Relaxed surfaces of CaY7N8 (Fm-3m)

Miller indices refer to the conventional cell with roughly a = 9.8 Å. A slab's termination, or an adsorbate's site, needn't be the most stable one. Unless it was free, the lattice is the bulk crystal's, which may come from another functional.

A (100) slab (3 Ca, 24 N and 21 Y atoms), relaxed in r2SCAN with the first 16 atoms held:
48
Lattice="6.9313 0 0 0 6.9313 0 0 0 27.6003" pbc="T T F"
N 0 0 12.646
N 3.466 0 12.599
Y 1.733 1.733 12.599
Y 5.198 1.733 12.599
N 0 3.466 12.599
N 3.466 3.466 12.551
Y 1.733 5.198 12.599
Y 5.198 5.198 12.599
Y 0 0 15.049
Y 3.466 0 15.049
N 1.699 1.699 15.049
N 5.232 1.699 15.049
Y 0 3.466 15.049
Ca 3.466 3.466 15.049
N 1.699 5.232 15.049
N 5.232 5.232 15.049
N 0 0 7.697
N 3.466 0 7.805
Y 1.726 1.726 7.765
Y 5.206 1.726 7.765
N 0 3.466 7.805
N 3.466 3.466 7.754
Y 1.726 5.206 7.765
Y 5.206 5.206 7.765
N 1.766 1.766 10.105
N 5.165 1.766 10.105
N 1.766 5.165 10.105
N 5.165 5.165 10.105
Ca 0 0 10.16
Y 3.466 0 10.154
Y 0 3.466 10.154
Y 3.466 3.466 10.153
N 0 0 17.467
N 3.466 0 17.545
Y 1.729 1.729 17.503
Y 5.202 1.729 17.503
N 0 3.466 17.545
Y 1.729 5.202 17.503
Y 5.202 5.202 17.503
N 3.466 3.466 17.587
Y 3.466 0 19.898
N 1.776 1.776 19.861
N 5.155 1.776 19.861
Y 0 3.466 19.898
Y 3.466 3.466 19.92
N 1.776 5.155 19.861
N 5.155 5.155 19.861
Ca 0 0 19.996
